Relaxed point defects in AsNMg3 (Pm-3m)

Each is one defect in a periodic cell, named by the atoms that it adds and removes. Nearby atoms may have rearranged, and its site needn't be the most stable one. Unless it was free, the lattice is the bulk crystal's, which may come from another functional.

One N vacancy (As12Mg36N11, charge +3), relaxed in r2SCAN:
59
Lattice="4.2036 8.4072 4.2036 4.2036 4.2036 -8.4072 -4.2036 8.4072 -4.2036" pbc="T T T"
As 0.104 12.705 -8.491
As 0.004 8.415 -8.409
Mg 2.088 10.476 -8.403
Mg 2.092 14.698 -8.262
N -2.078 10.532 -6.391
N 2.019 6.327 -6.286
Mg 4.056 6.322 -6.299
Mg 2.079 8.417 -6.328
Mg 0.011 10.512 -6.326
N 2.103 10.508 -6.308
Mg 4.198 10.533 -6.291
Mg 2.13 12.598 -6.291
Mg 6.293 12.655 -6.315
Mg 4.201 14.714 -6.272
Mg 2.085 16.807 -6.279
Mg 4.195 18.881 -6.279
N 2.081 14.687 -6.224
Mg -2.089 10.522 -4.353
As 4.29 8.317 -4.305
As 0.001 4.214 -4.201
Mg 2.085 6.303 -4.196
Mg 2.122 10.509 -4.215
Mg 6.276 10.535 -4.195
As 4.206 12.596 -4.21
Mg 2.123 14.743 -4.175
Mg 6.267 14.714 -4.201
As -4.094 8.512 -4.095
As -0.082 8.495 -4.105
As -0.101 12.514 -4.123
Mg 2.077 4.214 -2.119
N -2.109 6.203 -2.112
Mg 0.007 6.278 -2.119
N 2.103 6.305 -2.104
Mg 4.194 6.301 -2.085
Mg -2.108 8.249 -2.107
Mg 2.127 8.395 -2.083
Mg 0.149 10.491 -2.111
N 2.186 10.484 -2.125
Mg 4.234 10.545 -2.085
N 6.318 10.507 -2.115
Mg 2.125 12.603 -2.116
Mg 6.285 12.616 -2.091
Mg 0.011 14.746 -2.131
N 2.091 14.711 -2.093
Mg 4.174 14.674 -2.122
Mg 2.121 16.819 -2.13
As -0.063 8.478 -0.07
As -0.108 12.503 -0.11
Mg 2.119 6.336 -0.007
As 4.202 8.395 -0.001
Mg 2.143 10.505 -0.006
Mg 6.286 10.476 -0.033
Mg 2.133 14.683 -0.012
As 0.065 4.129 0.066
Mg 2.111 4.36 2.103
N 2.112 6.405 2.109
N 2.103 10.508 2.1
Mg 4.209 10.505 2.064
Mg 2.117 12.563 2.109

One N vacancy (As12Mg36N11, charge -3), relaxed in r2SCAN:
59
Lattice="4.2036 8.4072 4.2036 4.2036 4.2036 -8.4072 -4.2036 8.4072 -4.2036" pbc="T T T"
Mg 2.187 6.289 -8.432
Mg -2.089 10.518 -8.418
Mg 2.164 10.558 -8.429
As 4.24 12.579 -8.353
As 0.065 12.672 -8.432
Mg 2.134 14.748 -8.422
As 4.246 16.896 -8.328
N 2.167 6.264 -6.36
Mg 4.282 6.328 -6.367
Mg 4.239 18.932 -6.365
Mg 0.034 6.306 -6.335
Mg 2.121 8.385 -6.316
N -2.089 10.497 -6.326
Mg 0.015 10.471 -6.283
N 2.105 10.509 -6.308
Mg 4.198 10.496 -6.31
N 6.278 10.46 -6.293
Mg 2.123 12.61 -6.327
Mg 6.283 12.576 -6.305
N 2.091 14.722 -6.288
Mg 4.206 14.732 -6.299
Mg 2.107 16.832 -6.307
Mg 6.244 8.363 -6.237
As 0.098 8.293 -4.341
Mg -2.111 6.325 -4.21
Mg 2.132 6.332 -4.238
Mg -2.133 10.471 -4.192
Mg 2.073 10.48 -4.173
Mg 6.319 10.485 -4.201
As -0.071 12.551 -4.178
As 4.174 12.635 -4.203
Mg 2.093 14.699 -4.197
As 4.205 16.814 -4.224
As 4.106 8.521 -4.067
Mg -2.04 8.448 -2.172
Mg -2.076 4.235 -2.105
Mg 2.081 4.201 -2.082
Mg 0.009 6.314 -2.101
N 2.102 6.303 -2.103
Mg 4.192 6.343 -2.127
N -2.072 6.351 -2.119
Mg 2.085 8.426 -2.095
N 2.038 10.547 -2.05
Mg 4.172 10.503 -2.076
N 6.312 10.529 -2.096
Mg 2.069 12.61 -2.069
Mg 6.341 12.607 -2.14
N 2.098 14.689 -2.111
Mg 2.102 16.794 -2.105
Mg -0.078 10.484 -2.045
Mg -0.033 14.696 -2.046
As -0.034 4.238 -0.054
Mg 2.041 6.256 0.018
As 4.207 8.405 0.019
Mg 2.02 10.523 0.022
As 4.237 12.577 -0.005
N 2.103 10.507 2.1
Mg 4.204 10.487 2.093
As 4.167 8.326 4.115

One N vacancy (As12Mg36N11, charge +1), loosely relaxed in r2SCAN:
59
Lattice="4.2036 8.4072 4.2036 4.2036 4.2036 -8.4072 -4.2036 8.4072 -4.2036" pbc="T T T"
As 0.035 12.642 -12.568
As -0.004 8.411 -8.401
Mg 2.095 10.502 -8.409
As 0.057 12.662 -8.431
Mg 2.095 14.692 -8.353
N 2.073 6.313 -6.302
Mg 4.15 6.329 -6.304
Mg 2.094 8.413 -6.322
N -2.095 10.515 -6.34
Mg 0.005 10.519 -6.315
N 2.103 10.508 -6.307
Mg 4.204 10.507 -6.302
Mg 2.118 12.603 -6.306
Mg -0.003 14.703 -6.302
N 2.097 14.703 -6.275
Mg 4.204 14.709 -6.293
Mg 2.097 16.81 -6.293
Mg 4.203 18.9 -6.301
As 4.227 8.361 -4.257
Mg -2.091 10.526 -4.262
As 0.001 4.21 -4.191
Mg 2.096 6.309 -4.203
As -0.019 8.447 -4.153
Mg 2.112 10.501 -4.209
Mg 6.302 10.515 -4.204
As -0.053 12.566 -4.183
As 4.206 12.6 -4.212
Mg 2.111 14.724 -4.193
Mg 6.29 14.719 -4.205
Mg 2.099 18.904 -4.219
Mg 2.091 4.208 -2.108
N -2.101 6.281 -2.105
Mg 0.002 6.302 -2.111
N 2.102 6.303 -2.105
Mg -2.118 8.354 -2.119
Mg 2.115 8.399 -2.091
Mg 0.054 10.486 -2.107
N 2.131 10.498 -2.11
Mg 4.216 10.524 -2.1
N 6.311 10.508 -2.109
Mg 2.118 12.605 -2.104
Mg 6.291 12.613 -2.099
Mg 0.003 14.73 -2.104
N 2.098 14.709 -2.1
Mg 4.193 14.691 -2.105
Mg 2.109 16.815 -2.115
As 0.024 4.156 0.017
Mg 2.109 6.311 -0.003
As -0.019 8.45 -0.03
As 4.21 8.392 -0.004
Mg 2.12 10.501 -0.002
As -0.037 12.58 -0.04
Mg 2.105 14.703 -0.004
Mg 2.12 4.256 2.114
N 2.105 6.33 2.1
Mg 2.097 8.422 2.094
N 2.103 10.509 2.101
Mg 4.205 10.508 2.087
Mg 2.105 12.596 2.106

One N vacancy (As12Mg36N11, charge -1), loosely relaxed in r2SCAN:
59
Lattice="4.2036 8.4072 4.2036 4.2036 4.2036 -8.4072 -4.2036 8.4072 -4.2036" pbc="T T T"
Mg 2.128 10.538 -8.422
As 0.049 12.666 -8.43
Mg 2.181 14.655 -8.388
As 4.269 12.533 -8.337
Mg 4.17 6.371 -6.4
Mg 4.214 18.939 -6.351
N 2.071 6.319 -6.318
Mg 2.082 8.42 -6.346
N -2.111 10.523 -6.333
Mg -0.007 10.532 -6.285
N 2.096 10.507 -6.301
Mg 4.216 10.461 -6.338
Mg 2.145 12.593 -6.298
Mg 0.009 14.686 -6.327
N 2.114 14.695 -6.283
Mg 4.22 14.712 -6.32
Mg 2.124 16.803 -6.304
As 0.009 4.208 -4.212
Mg -2.138 6.334 -4.197
Mg 2.12 6.32 -4.214
As -0.015 8.446 -4.171
As 4.221 8.36 -4.233
Mg 2.086 10.491 -4.197
Mg 6.34 10.478 -4.216
Mg -2.175 10.563 -4.227
As -0.043 12.559 -4.184
As 4.198 12.608 -4.192
As 8.382 12.588 -4.209
Mg 2.107 14.712 -4.19
Mg 6.299 14.72 -4.22
As 4.182 16.817 -4.2
Mg -2.092 4.238 -2.096
Mg 2.064 4.218 -2.114
Mg -0.011 6.347 -2.074
N 2.11 6.305 -2.111
N -2.112 6.353 -2.116
Mg 2.124 8.391 -2.065
Mg -2.113 8.453 -2.12
N 2.132 10.491 -2.092
Mg 4.223 10.512 -2.1
N 6.319 10.508 -2.116
Mg -2.09 12.564 -2.089
Mg 2.109 12.599 -2.078
Mg 6.299 12.618 -2.125
Mg -0.009 14.69 -2.058
N 2.089 14.71 -2.093
Mg 4.185 14.707 -2.105
Mg 2.084 16.822 -2.105
Mg 0.033 10.444 -2.011
As -0.06 4.271 -0.083
Mg 2.079 6.273 0.011
As 4.233 8.402 -0.008
Mg 2.11 10.5 0.014
Mg 6.304 10.508 -0.019
As 0.022 12.635 0.005
N 2.114 6.257 2.111
Mg 2.092 8.372 2.091
N 2.104 10.508 2.101
Mg 4.191 10.505 2.111

One As vacancy (As11Mg36N12, charge +3), loosely relaxed in r2SCAN:
59
Lattice="4.2036 8.4072 4.2036 4.2036 4.2036 -8.4072 -4.2036 8.4072 -4.2036" pbc="T T T"
Mg 0 10.399 -10.38
As -0.011 12.592 -8.483
Mg 2.128 10.493 -8.404
Mg 2.098 14.739 -8.404
Mg -1.968 8.41 -6.443
Mg 0.003 6.302 -6.302
N 2.13 6.288 -6.335
Mg 2.069 8.424 -6.297
N -2.118 10.492 -6.289
Mg 0.017 10.542 -6.343
N 2.105 10.516 -6.313
Mg 4.194 10.48 -6.306
Mg 2.134 12.614 -6.335
Mg 0.005 14.708 -6.298
N 2.102 14.711 -6.316
Mg 4.193 14.738 -6.336
Mg 2.082 16.804 -6.284
Mg 1.986 4.206 -6.187
Mg 4.203 6.442 -6.197
Mg -1.979 6.196 -4.218
Mg 2.105 6.326 -4.198
As -0.065 8.391 -4.226
As 4.197 8.406 -4.202
Mg 6.188 10.381 -4.208
Mg 2.094 10.513 -4.214
Mg -1.957 10.63 -4.218
As 0.013 12.61 -4.228
As 4.277 12.633 -4.196
Mg 2.134 14.69 -4.227
Mg 6.172 14.825 -4.208
As 4.216 16.817 -4.222
Mg 0.008 14.6 -2.259
Mg -2.092 4.205 -2.111
Mg 2.115 4.221 -2.135
N -2.124 6.324 -2.138
Mg 0.019 6.302 -2.118
N 2.111 6.314 -2.109
Mg 2.094 8.41 -2.096
N -2.123 10.482 -2.136
Mg 0.016 10.523 -2.093
N 2.105 10.507 -2.116
Mg 4.194 10.495 -2.109
N 6.331 10.532 -2.135
Mg -2.086 12.612 -2.117
Mg 2.121 12.599 -2.128
N 2.08 14.736 -2.091
Mg -1.971 8.405 -1.973
As 0.014 4.163 -0.003
Mg 2.087 6.288 -0.022
As 0.008 8.409 -0.004
Mg 2.11 10.525 -0.024
Mg 6.298 10.513 -0.009
As 4.196 12.616 -0.003
As -0.002 12.658 -0.014
As 4.219 8.431 0.059
Mg 1.968 8.411 1.966
Mg 4.211 10.619 1.969
N 2.13 6.334 2.117
N 2.131 10.492 2.118

One As vacancy (As11Mg36N12, charge -3), loosely relaxed in r2SCAN:
59
Lattice="4.2036 8.4072 4.2036 4.2036 4.2036 -8.4072 -4.2036 8.4072 -4.2036" pbc="T T T"
Mg 1.694 12.616 -10.461
Mg 2.064 6.46 -8.42
As -0.009 8.424 -8.415
As 4.172 8.42 -8.402
Mg 2.127 10.381 -8.414
As 4.216 12.609 -8.389
Mg 2.083 14.826 -8.422
As 4.179 16.852 -8.387
As 0.01 12.613 -8.277
Mg 2.638 4.238 -6.784
Mg 4.218 6.517 -6.378
Mg -1.883 8.39 -6.395
Mg 2.256 12.613 -6.41
Mg 4.207 14.928 -6.363
N 2.086 6.3 -6.306
Mg 4.205 10.313 -6.32
N -2.127 10.508 -6.295
N 2.095 10.497 -6.321
Mg -0.018 10.732 -6.318
Mg -0.005 14.524 -6.277
N 2.107 14.728 -6.322
Mg 4.226 18.701 -6.267
Mg 1.919 8.397 -6.165
Mg 1.9 16.839 -6.245
Mg 6.087 12.618 -6.001
As 4.269 8.403 -4.283
Mg 2.017 2.317 -4.213
Mg 2.1 6.069 -4.229
Mg -2.165 6.651 -4.215
As 0.157 8.431 -4.182
Mg -2.045 10.191 -4.188
Mg 6.316 10.374 -4.242
Mg 2.047 10.646 -4.209
As -0.027 12.599 -4.213
As 4.033 12.592 -4.239
Mg 2.08 14.577 -4.21
Mg -1.816 4.2 -2.279
Mg 2.368 8.411 -2.321
Mg -1.853 12.621 -2.253
N -2.075 6.294 -2.097
N 2.09 6.297 -2.114
Mg 0.001 6.565 -2.126
N -2.063 10.522 -2.099
N 2.106 10.522 -2.092
N 6.331 10.56 -2.137
Mg 4.224 10.802 -2.143
Mg 4.211 14.391 -2.091
N 2.119 14.681 -2.123
Mg 0.014 10.25 -2.048
Mg 1.826 12.627 -1.98
Mg 0.004 15.226 -2.048
Mg 1.861 4.178 -1.918
As 4.208 8.414 -0.19
Mg 2.12 6.487 -0.007
Mg 2.216 10.342 0.009
As 4.209 12.618 -0.016
N 2.106 6.301 2.069
N 2.097 10.535 2.081
Mg 4.192 9.918 2.324

One As vacancy (As11Mg36N12, charge +1), loosely relaxed in r2SCAN:
59
Lattice="4.2036 8.4072 4.2036 4.2036 4.2036 -8.4072 -4.2036 8.4072 -4.2036" pbc="T T T"
Mg 0.003 10.477 -10.465
Mg 2.128 12.613 -10.478
As -0.019 12.592 -8.453
Mg 2.124 10.499 -8.409
Mg 2.093 14.719 -8.412
As 4.186 16.847 -8.412
Mg 2.095 4.206 -6.298
Mg 0.006 6.298 -6.296
N 2.115 6.304 -6.325
Mg 4.209 6.345 -6.302
Mg 2.093 8.411 -6.301
N -2.103 10.507 -6.305
Mg 0.005 10.51 -6.332
N 2.103 10.512 -6.309
Mg 4.202 10.497 -6.299
Mg 2.124 12.612 -6.328
Mg 6.265 12.62 -6.334
Mg 0.005 14.707 -6.3
N 2.103 14.714 -6.313
Mg 4.202 14.731 -6.331
Mg 2.083 16.816 -6.308
Mg 2.123 6.29 -4.214
As -0.035 8.393 -4.226
As 4.206 8.399 -4.214
Mg -2.054 10.534 -4.211
Mg 2.094 10.51 -4.211
Mg 6.293 10.477 -4.214
As 0.015 12.608 -4.234
As 4.231 12.633 -4.194
Mg 2.121 14.725 -4.214
Mg 6.257 14.753 -4.217
As 4.212 16.815 -4.219
Mg 0.004 14.694 -2.155
Mg -2.081 4.208 -2.115
Mg 2.098 4.207 -2.108
N -2.102 6.314 -2.114
Mg 0.01 6.306 -2.131
N 2.11 6.309 -2.112
Mg 2.114 8.41 -2.123
N -2.1 10.504 -2.112
Mg 0.009 10.507 -2.092
N 2.108 10.51 -2.113
Mg 4.206 10.529 -2.131
N 6.315 10.517 -2.119
Mg -2.079 12.617 -2.114
Mg 2.086 12.611 -2.109
N 2.1 14.72 -2.105
Mg 2.137 16.818 -2.146
As 0.032 4.169 0.019
Mg 2.089 6.303 -0.013
As 0.024 8.404 -0.013
As 4.21 8.429 0.029
Mg 2.123 10.517 -0.016
Mg 6.29 10.517 -0.008
As 4.197 12.616 -0.019
Mg 2.119 14.693 -0.009
N 2.107 6.324 2.094
N 2.109 10.511 2.093
Mg 4.207 10.53 2.072

One As vacancy (As11Mg36N12, charge -1), relaxed in r2SCAN:
59
Lattice="4.2036 8.4072 4.2036 4.2036 4.2036 -8.4072 -4.2036 8.4072 -4.2036" pbc="T T T"
Mg 1.627 12.611 -10.55
Mg 2.059 6.388 -8.421
As 0.007 8.41 -8.403
Mg 2.065 10.509 -8.413
As 4.227 12.61 -8.379
Mg 2.104 14.698 -8.418
As 4.182 16.835 -8.397
As 0.007 12.612 -8.264
Mg 2.607 4.201 -6.427
Mg 4.209 10.264 -6.367
N 2.107 6.293 -6.325
Mg 4.218 6.558 -6.329
Mg -1.856 8.409 -6.333
Mg 1.865 8.402 -6.262
N -2.117 10.51 -6.313
N 2.106 10.501 -6.308
Mg -0.006 10.757 -6.291
Mg 2.294 12.616 -6.343
Mg 6.082 12.619 -6.28
Mg -0.003 14.501 -6.307
N 2.112 14.72 -6.308
Mg 4.204 14.964 -6.318
Mg 1.85 16.822 -6.319
Mg 4.214 18.661 -6.328
As 4.206 8.406 -4.276
Mg 2.087 2.166 -4.216
Mg 2.084 6.207 -4.224
Mg -2.02 6.283 -4.203
As -0.034 8.401 -4.225
Mg 6.241 10.449 -4.219
Mg -2.061 10.543 -4.211
Mg 2.125 10.564 -4.213
As 0.007 12.603 -4.195
As 4.244 12.618 -4.214
Mg 2.058 14.702 -4.204
Mg 2.399 8.413 -2.179
Mg -1.784 4.199 -2.131
Mg 1.843 4.203 -2.097
N -2.087 6.307 -2.102
N 2.085 6.314 -2.12
Mg 0 6.612 -2.064
Mg -0.002 10.195 -2.102
N -2.08 10.504 -2.112
N 2.095 10.52 -2.117
N 6.313 10.529 -2.12
Mg 4.213 10.802 -2.089
Mg -1.799 12.622 -2.12
Mg 1.758 12.62 -2.084
Mg 4.211 14.397 -2.13
N 2.092 14.705 -2.101
Mg 0 15.212 -2.023
As 4.212 8.409 -0.171
As 0.022 4.179 -0.014
Mg 2.171 6.341 -0.01
Mg 2.139 10.478 -0.007
As 4.189 12.622 -0.014
N 2.113 6.305 2.091
N 2.111 10.527 2.096
Mg 4.206 10.026 2.152

One interstitial Mg atom (As12Mg37N12, charge +2), relaxed in r2SCAN:
61
Lattice="4.2036 8.4072 4.2036 4.2036 4.2036 -8.4072 -4.2036 8.4072 -4.2036" pbc="T T T"
Mg 0.001 10.521 -10.507
N 2.121 10.494 -10.485
Mg 2.138 12.607 -10.459
N 2.105 14.73 -10.465
Mg 2.168 8.367 -10.378
Mg 2.102 16.855 -10.311
As 0.159 8.413 -8.485
Mg 2.106 6.294 -8.378
Mg 2.095 10.5 -8.392
As -0.02 12.6 -8.35
As 4.177 12.612 -8.371
Mg 2.113 14.7 -8.378
Mg 2.072 12.57 -6.416
N 2.1 6.332 -6.272
Mg 4.204 6.268 -6.255
Mg 0.012 6.453 -6.291
Mg 2.221 8.405 -6.261
N -2.098 10.264 -6.272
Mg 0.022 10.384 -6.267
N 2.114 10.484 -6.291
Mg 4.203 10.523 -6.302
N 6.292 10.533 -6.259
Mg 6.22 12.615 -6.324
N 2.1 14.7 -6.292
Mg 4.203 14.724 -6.277
N 6.306 14.691 -6.278
Mg 2.099 16.822 -6.311
Mg -2.115 8.416 -5.085
Mg 2.081 14.346 -4.255
Mg 2.119 2.452 -4.241
As 0.009 4.197 -4.17
Mg 2.1 6.302 -4.172
As 4.229 8.413 -4.173
Mg 2.13 10.527 -4.179
Mg 6.26 10.55 -4.16
As 0.003 12.609 -4.174
As 0.153 8.414 -4.076
Mg -2.101 10.89 -4.094
As 4.161 12.624 -4.142
As 8.235 12.615 -4.066
Mg 2.104 16.805 -3.251
Mg 6.215 12.656 -2.151
Mg 2.116 4.235 -2.081
N 2.108 6.303 -2.07
Mg 4.197 6.338 -2.103
Mg 2.085 8.407 -2.052
Mg 0.009 10.514 -2.068
N 2.1 10.509 -2.069
Mg 4.188 10.465 -2.058
N 6.287 10.528 -2.068
Mg 2.118 12.576 -2.082
N 2.1 14.964 -2.068
Mg 0.019 6.321 -2.043
Mg -0.019 14.812 -2.033
As 4.046 8.399 -0.064
As 0.035 4.197 -0.002
Mg 2.119 6.254 0.038
Mg 2.083 10.543 0.031
As 0.029 12.628 0
Mg 2.134 14.348 0.095
Mg 4.194 10.391 2.128
